Relaxed surfaces of Sr2Ta2O7 (Cmc21)

Miller indices refer to the conventional cell with roughly a = 4.0 Å, b = 27.1 Å, c = 5.7 Å. A slab's termination, or an adsorbate's site, needn't be the most stable one. Unless it was free, the lattice is the bulk crystal's, which may come from another functional.

A (010) slab (14 O, 4 Sr and 4 Ta atoms), relaxed in r2SCAN:
22
Lattice="3.9588 0 0 0 5.7003 0 0 0 27.0398" pbc="T T F"
O 1.979 2.62 7.813
O 1.979 5.476 8.18
Sr 0 4 8.372
Ta 1.979 1.335 9.115
O 0 1.49 9.465
O 1.979 3.141 10.592
O 1.979 0.318 11.016
Ta 1.979 4.365 12.015
Sr 0 1.545 12.068
O 0 4.408 12.227
O 1.979 2.829 13.339
O 1.979 5.679 13.701
O 0 1.558 14.812
Ta 1.979 1.515 15.025
Sr 0 4.395 14.971
O 1.979 3.169 16.024
O 1.979 0.291 16.448
O 0 4.34 17.575
Ta 1.979 4.185 17.924
Sr 0 1.15 18.668
O 1.979 2.626 18.86
O 1.979 5.47 19.226

A (041) slab (84 O, 24 Sr and 24 Ta atoms), relaxed in r2SCAN with the first 50 atoms held:
132
Lattice="7.9176 0 0 -1.9794 17.7805 0 0 0 28.523" pbc="T T F"
Sr 0 8.47 11.914
Sr 3.959 8.47 11.914
O 1.979 10.417 12.074
O 5.938 10.417 12.074
Sr 0 12.529 12.237
Sr 3.959 12.529 12.237
Sr 0 3.228 12.45
Sr 3.959 3.228 12.45
O 1.979 14.463 12.493
O 5.938 14.463 12.493
O 0 0.64 12.854
O 3.959 0.64 12.854
O 1.979 4.375 13.447
O 5.938 4.375 13.447
O 0 6.449 13.585
O 3.959 6.449 13.585
Ta 1.979 6.208 13.738
Ta 5.938 6.208 13.738
O 1.979 8.378 13.863
O 5.938 8.378 13.863
O 0 10.431 13.997
O 3.959 10.431 13.997
Ta 1.979 10.25 14.121
Ta 5.938 10.25 14.121
O 1.979 12.34 14.181
O 5.938 12.34 14.181
Ta 1.979 14.384 14.381
Ta 5.938 14.384 14.381
O 0 14.23 14.537
O 3.959 14.23 14.537
Ta 0 0.601 14.71
Ta 3.959 0.601 14.71
O 1.979 16.246 14.831
O 5.938 16.246 14.831
O 1.979 0.407 14.92
O 5.938 0.407 14.92
O 0 2.458 14.873
O 3.959 2.458 14.873
O 1.979 6.039 15.595
O 5.938 6.039 15.595
Sr 1.979 3.517 15.922
Sr 5.938 3.517 15.922
O 1.979 10.362 16.034
O 5.938 10.362 16.034
Sr 0 12.125 16.288
Sr 3.959 12.125 16.288
O 1.979 14.072 16.449
O 5.938 14.072 16.449
Sr 0 16.184 16.611
Sr 3.959 16.184 16.611
O 5.932 7.316 7.861
Sr -0.13 8.951 8.116
Sr 4.083 8.96 8.105
O 1.982 10.526 8.121
O 5.936 10.551 8.174
O 1.927 1.131 8.362
O 5.988 1.114 8.368
O 5.939 15.075 8.403
O 1.979 15.188 8.394
Sr 5.942 17.516 8.362
Sr 1.974 17.663 8.427
O 3.958 2.71 9.246
O 0 2.85 9.301
O 2.032 4.728 9.266
O 5.883 4.692 9.333
Ta 1.972 2.731 9.4
Ta 5.945 2.713 9.419
Ta 5.933 6.58 9.6
O 0.058 6.746 9.563
O 3.899 6.822 9.588
O 1.947 8.536 9.745
Ta 1.979 6.543 9.865
Ta 1.98 10.796 9.937
Ta 5.939 10.743 10.026
O 5.972 8.699 10.069
Ta 1.981 14.774 10.139
O 3.94 10.544 10.168
O 0.021 10.588 10.17
Ta 5.937 14.723 10.16
O 1.996 12.651 10.294
O 5.926 12.64 10.4
O 0.009 14.614 10.535
O 3.951 14.639 10.53
O 1.965 16.643 10.607
O 5.953 16.611 10.586
O 5.936 2.228 11.173
O 1.982 2.303 11.163
O 5.939 6.614 11.615
O 1.974 6.584 11.684
Sr 3.962 17.126 11.993
Sr -0.002 17.018 12.061
Sr 0.003 7.574 16.362
Sr 3.956 7.231 16.546
O 0.003 0.503 16.812
O 3.959 0.343 16.87
O 3.961 4.525 17.218
O -0.002 4.335 17.258
O 1.962 8.01 17.802
O 5.957 7.987 17.787
O -0.007 10.001 17.923
O 3.966 10.004 17.963
O 1.981 11.98 18.231
Ta 1.984 9.896 18.303
Ta 5.936 9.855 18.319
O 5.937 11.977 18.332
O -0.017 14.066 18.355
O 3.976 14.084 18.356
O 1.965 15.951 18.369
Ta 1.979 13.879 18.498
Ta 0.002 0.338 18.617
Ta 5.939 13.842 18.571
O 5.959 16.118 18.576
O 6.001 0.045 18.898
O 1.921 0.092 18.912
Ta 3.965 0.279 18.883
Ta 3.954 4.112 18.997
Ta 0.006 4.049 19.052
O 1.987 4.002 19.145
O 4 2.156 19.2
O 5.934 4.107 19.182
O -0.035 2.094 19.383
O 0.04 5.691 20.027
O 3.923 5.764 19.966
Sr 5.961 6.959 19.996
Sr 1.958 7.069 20.044
O 1.966 9.479 20.049
O 5.952 9.391 20.053
O 1.979 14.143 20.347
O 5.938 14.239 20.379
Sr 0.127 15.706 20.385
Sr 3.833 15.698 20.395
O 1.983 17.32 20.62

A (110) slab (42 O, 12 Sr and 12 Ta atoms), relaxed in r2SCAN:
66
Lattice="5.7003 0 0 0 13.7874 0 0 0 27.1354" pbc="T T F"
O 1.409 0.569 7.379
O 2.89 3.319 7.67
Ta 1.415 2.231 8.072
O 5.455 3.064 8.064
O 5.387 6.025 8.275
Ta 4.134 4.72 8.533
O 2.766 5.946 8.658
Sr 3.919 8.126 8.777
O 1.756 10.029 8.97
Sr 1.596 12.574 9.19
O 4.204 12.936 9.445
O 1.598 1.749 9.871
Sr 4.336 1.641 10.109
O 4.345 4.244 10.319
Sr 1.157 6.07 10.471
O 5.609 8.334 10.53
Ta 1.382 9.508 10.713
O 2.633 8.089 10.772
O 0.203 11.228 11.04
O 2.95 11.001 11.221
Ta 4.304 12.311 11.198
O 0.023 0.114 11.578
O 2.816 13.726 11.598
Ta 1.467 1.456 11.989
O 3.045 2.578 12.067
O 0.085 2.76 12.14
Ta 4.194 4.294 12.44
O 2.764 5.459 12.38
O 5.49 5.654 12.503
Sr 4.175 7.799 12.673
O 1.318 9.421 12.862
Sr 1.487 12.046 13.196
O 4.383 12.267 13.314
O 1.533 0.952 13.821
Sr 4.337 1.173 13.939
O 4.169 3.798 14.274
Sr 1.324 5.42 14.463
O 2.64 7.565 14.632
Ta 1.344 8.925 14.696
O 5.614 7.76 14.755
O 2.935 10.459 14.996
O 0.195 10.641 15.068
Ta 4.317 11.763 15.146
O 5.666 13.28 15.538
O 2.873 13.105 15.557
Ta 1.454 0.908 15.937
O 0.099 2.218 15.915
O 3.053 1.991 16.096
Ta 4.232 3.711 16.423
O 5.483 5.13 16.363
O 2.759 4.885 16.606
Sr 4.008 7.149 16.664
O 1.494 8.975 16.817
Sr 1.485 11.578 17.027
O 4.449 11.47 17.264
O 1.354 0.283 17.69
Sr 4.446 0.645 17.945
O 4.606 3.19 18.165
Sr 1.069 5.093 18.359
O 5.616 7.273 18.478
Ta 1.284 8.499 18.602
O 2.537 7.194 18.86
O 2.604 10.155 19.072
Ta 4.266 10.988 19.063
O 0.04 9.9 19.465
O 4.259 12.65 19.757

A (131) slab (56 O, 16 Sr and 16 Ta atoms), relaxed in r2SCAN with the first 35 atoms held:
88
Lattice="6.9401 0 0 3.3873 14.4901 0 0 0 27.3253" pbc="T T F"
Ta 3.341 6.569 11.445
O 3.351 13.509 11.373
O 4.563 4.791 11.71
O 7.971 12.014 11.687
Sr 6.771 7.953 11.909
O 5.663 10.327 11.941
Sr 2.254 3.276 12.025
Ta 5.711 3.325 12.033
O 6.85 1.584 12.251
O 4.423 7.559 12.596
Sr 3.301 9.841 12.584
Ta 4.499 14.438 12.552
Sr 7.982 14.481 12.577
O 2.243 5.747 12.9
O 5.764 13.068 12.995
Ta 6.811 11.207 13.103
O 6.976 4.103 13.244
O 7.893 9.711 13.365
O 4.599 2.568 13.502
O 2.251 1.155 13.824
O 6.875 6.891 14.166
O 3.388 14.092 14.168
O 8.033 12.414 14.435
Ta 8.023 5.474 14.506
O 5.713 10.919 14.749
O 2.305 3.696 14.772
Sr 4.512 6.859 14.971
O 3.405 9.232 15.003
Ta 3.453 2.23 15.094
Sr 6.936 2.181 15.086
O 4.592 0.49 15.312
Sr 7.982 8.747 15.646
Ta 9.181 13.343 15.614
Sr 5.724 13.386 15.639
O 2.165 6.465 15.658
O 4.417 8.126 7.632
O 7.058 3.239 7.891
O 4.478 1.769 8.113
O 6.841 5.867 8.256
O 2.161 0.006 8.556
Sr 6.754 0.802 8.58
Ta 5.766 7.425 8.631
O 3.271 12.906 8.605
Sr 2.285 9.166 8.825
Sr 4.628 4.023 8.923
O 7.802 11.356 8.915
Ta 1.022 4.306 9.049
O 6.886 8.675 9.305
Ta 3.399 1.019 9.421
O 2.322 2.894 9.415
Sr 5.458 12.1 9.602
O 2.506 5.503 9.823
Ta 9.041 12.287 9.903
O 8.013 14.116 9.94
O 4.894 6.851 10.155
O 3.264 10.798 10.291
O 6.938 4.027 10.562
O 4.649 2.295 10.779
O 2.245 8.024 11.086
O 2.376 0.715 11.27
O 6.973 4.672 15.969
Ta 4.57 10.139 16.058
O 3.428 11.88 16.126
O 4.702 3.089 16.27
O 5.625 8.671 16.521
O 2.352 1.463 16.656
O 3.645 14.324 16.852
O 4.545 5.978 17.246
O 8.052 13.087 17.437
Ta 5.677 4.501 17.619
O 5.827 11.257 17.567
Sr 2.231 4.863 17.698
O 6.932 2.776 17.847
O 3.444 9.908 17.82
Ta 0.95 1.251 18.245
O 7.97 8.345 18.334
Sr 4.466 1.477 18.483
O 6.885 5.491 18.648
Ta 7.09 12.032 18.642
Sr 5.612 7.551 18.732
Sr 3.626 12.589 18.703
O 4.423 3.817 18.814
Ta 2.342 9.288 19.149
O 6.646 0.321 19.318
O 2.294 1.593 19.396
O 6.009 13.073 19.592
O 8.436 11.024 19.658
O 3.471 8.294 20.132

A (041) slab (42 O, 12 Sr and 12 Ta atoms), relaxed in r2SCAN with the first 24 atoms held:
66
Lattice="3.9588 0 0 -1.9794 17.7805 0 0 0 28.4114" pbc="T T F"
Sr 1.979 3.517 11.963
O 1.979 10.362 12.074
Sr 0 12.125 12.329
O 1.979 14.072 12.489
Sr 0 16.184 12.652
O 0 0.338 12.908
Sr 0 6.883 12.864
O 0 4.295 13.269
O 1.979 8.03 13.862
O 0 10.104 14
Ta 1.979 9.863 14.153
O 1.979 12.033 14.278
O 0 14.086 14.412
Ta 1.979 13.905 14.535
O 1.979 15.995 14.596
Ta 0 0.258 14.796
O 1.979 0.104 14.952
Ta 0 4.255 15.125
O 0 2.121 15.246
O 1.979 4.062 15.335
O 0 6.113 15.288
O 1.979 9.694 16.01
Sr 1.979 7.172 16.337
O 1.979 14.017 16.449
O 1.98 6.936 7.869
Sr 0 8.363 8.122
O 1.98 10.616 8.196
Sr 0 12.457 8.455
O 1.979 14.155 8.494
Sr 0 3.222 8.678
O 0 0.843 8.786
O 1.98 4.32 9.326
Ta 1.98 6.208 9.672
O 0 6.38 9.697
O 1.98 8.384 10.019
Ta 1.98 10.258 10.123
O 0 10.449 10.085
Ta 1.979 14.378 10.314
O 1.98 12.351 10.399
Ta 0 0.547 10.559
O 0 14.24 10.556
O 1.98 16.258 10.83
O 1.979 0.398 10.932
O 0 2.435 10.938
O 1.979 5.981 11.618
Sr 0 11.273 16.584
Sr 0 15.582 16.698
Sr 1.979 2.086 16.974
O 1.979 17.742 16.966
O 0 3.885 17.353
O 0 7.653 17.832
O 1.98 11.667 18.114
O 0 13.658 18.389
Ta 1.979 13.473 18.753
O 1.98 15.638 18.787
Ta 1.979 17.542 18.795
O 0 17.568 18.952
O 0 1.697 19.218
Ta 0 3.729 19.178
O 1.98 3.538 19.289
Ta 0 7.431 19.622
O 1.979 7.391 19.835
O 0 5.434 19.969
Sr 1.979 10.476 20.263
O 0 9.184 20.388
O 1.979 12.938 20.461

A (201) slab (84 O, 24 Sr and 24 Ta atoms), relaxed in r2SCAN with the first 49 atoms held:
132
Lattice="12.0683 0 0 -6.0342 13.6445 0 0 0 26.6094" pbc="T T F"
O 9.385 0.063 11.43
O 9.484 5.68 11.395
O 3.322 8.065 11.44
O 9.323 2.774 11.451
O 3.206 11.001 11.48
O 1.948 1.285 11.917
Ta 8.002 1.503 11.91
Sr 2.048 5.82 11.882
Ta 2.001 9.285 11.899
O -4.069 9.569 11.911
Sr -4.081 12.191 11.915
O 0.757 7.965 12.33
O 6.547 2.643 12.415
O 6.664 5.579 12.375
O 0.596 10.87 12.386
O 0.658 13.582 12.365
Sr 11.329 1.454 12.85
O -0.727 4.076 12.846
Ta 5.342 4.359 12.833
Sr 5.39 7.825 12.817
Ta -0.724 12.142 12.845
O 5.289 12.36 12.852
O 4 0.063 13.3
O 3.938 2.774 13.321
O 4.099 5.68 13.265
O -2.063 8.065 13.31
O -2.179 11.001 13.35
O 8.631 1.285 13.787
Ta 2.617 1.503 13.78
Sr 8.731 5.82 13.752
Ta -3.384 9.285 13.768
O 2.615 9.569 13.781
Sr 2.603 12.191 13.785
O 1.279 5.579 14.245
O 7.441 7.965 14.2
O -4.727 13.582 14.235
O 1.162 2.643 14.285
O -4.789 10.87 14.256
Sr 5.944 1.454 14.72
O 5.957 4.076 14.716
Ta -0.042 4.359 14.703
Sr 0.005 7.825 14.687
Ta 5.959 12.142 14.715
O -0.095 12.36 14.722
O -1.286 5.68 15.135
O 10.683 0.063 15.17
O 10.621 2.774 15.191
O 4.621 8.065 15.18
O 4.504 11.001 15.22
O 7.866 1.307 7.343
O 1.263 10.645 7.36
O 2.065 7.823 7.76
O 0.362 1.096 8.218
O 5.179 2.784 8.212
Sr 0.526 5.811 8.198
Ta 0.826 9.109 8.248
Ta 6.363 1.339 8.309
O -0.612 7.891 8.333
Sr 6.429 12.062 8.305
O 6.263 9.525 8.35
O -0.659 13.363 8.396
O 5.362 5.491 8.708
Sr 4.241 7.776 8.946
Sr 10.066 1.583 8.963
O 10.119 4.098 9.111
O -0.797 10.668 9.077
O 4.084 12.458 9.114
Ta 4.096 4.236 9.213
O 2.725 5.466 9.28
O -3.561 10.984 9.326
Ta -1.997 12.025 9.268
Sr 1.638 11.957 9.416
O 2.703 2.702 9.46
O -3.49 8.018 9.516
O -3.339 13.613 9.503
Ta 1.247 1.419 9.804
Sr 7.531 5.874 9.949
Ta 7.236 9.229 9.913
O 7.119 1.344 10.018
O 1.456 9.523 10.005
O -0.089 2.644 10.514
O 0.001 5.647 10.495
O 6.103 7.861 10.524
O 6.025 10.912 10.597
O -5.946 13.565 10.61
Sr -1.411 7.881 10.776
Ta -1.338 4.368 10.857
Ta 4.636 12.169 10.917
O 4.616 3.999 10.995
Sr 4.409 1.398 11.08
O -1.574 12.398 11.054
Sr -2.585 12.187 15.498
Sr 3.425 5.888 15.635
Ta 3.32 9.309 15.641
Ta 9.264 1.496 15.677
O -2.694 9.561 15.684
O 3.168 1.356 15.794
O 7.838 0.002 16.014
O 2.032 7.961 16.017
O 7.777 2.627 16.085
O 7.956 5.665 16.086
O 1.832 10.871 16.137
Sr 0.336 1.43 16.462
O 0.667 3.98 16.583
Sr 6.66 7.752 16.551
O -5.303 12.336 16.647
Ta 6.695 4.411 16.67
Ta 0.632 12.151 16.759
O 5.425 5.711 17.057
O -0.932 11.04 17.174
O 5.179 0.169 17.265
O 5.187 2.804 17.332
O 9.862 1.17 17.471
Ta 3.861 1.522 17.508
Ta -2.147 9.344 17.46
O 3.704 9.575 17.507
O -0.624 8.288 17.57
Sr -2.312 5.599 17.685
Sr 3.869 12.099 17.657
O -3.287 7.946 17.907
O 2.278 5.914 18.128
O 2.55 0.098 18.338
Sr 7.493 1.525 18.296
O 7.647 4.064 18.259
Ta 1.378 4.338 18.274
Sr 1.72 8.286 18.281
O 2.515 2.76 18.399
O -3.409 10.675 18.409
Ta -4.53 12.179 18.355
O 1.481 12.507 18.379
O -0.133 4.607 19.213
O 6.053 12.187 19.349

A (001) slab (28 O, 8 Sr and 8 Ta atoms), relaxed in r2SCAN with the first 17 atoms held:
44
Lattice="3.9588 0 0 -1.9794 13.6445 0 0 0 26.9539" pbc="T T F"
Sr 0 7.825 11.929
Sr 1.979 1.454 12.029
O 1.979 4.076 12.016
Ta 0 4.359 11.979
Ta 1.979 12.142 12.014
O 0 12.36 12.035
O 0 5.68 13.295
O 0 0.063 13.4
O 1.979 8.065 13.43
O 0 2.774 13.466
O 1.979 11.001 13.554
Sr 1.979 5.82 14.779
Ta 1.979 9.285 14.829
O 1.979 1.285 14.885
Ta 0 1.503 14.864
O 0 9.569 14.866
Sr 0 12.191 14.879
O 0 0.177 8.147
O 1.979 7.575 8.11
O 0 3.403 8.248
Sr 1.979 5.027 8.903
O 0 9.598 8.9
Ta 0 1.774 9.143
Ta 1.979 9.055 9.11
Sr 0 12.645 9.188
O 1.979 1.598 9.458
O 0 5.541 10.531
O 1.979 11.004 10.499
O 1.979 8.182 10.687
O 0 0.049 10.821
O 0 2.669 10.946
O 1.979 11.007 16.156
O 0 5.622 16.276
O 1.979 8.088 16.32
O 0 2.639 16.534
O 0 0 16.6
Sr 1.979 1.369 17.442
Ta 0 4.539 17.713
Sr 0 8.126 17.77
Ta 1.979 11.788 17.788
O 1.979 3.977 17.94
O 0 12.299 18.071
O 1.979 10.216 18.682
O 0 5.88 18.918
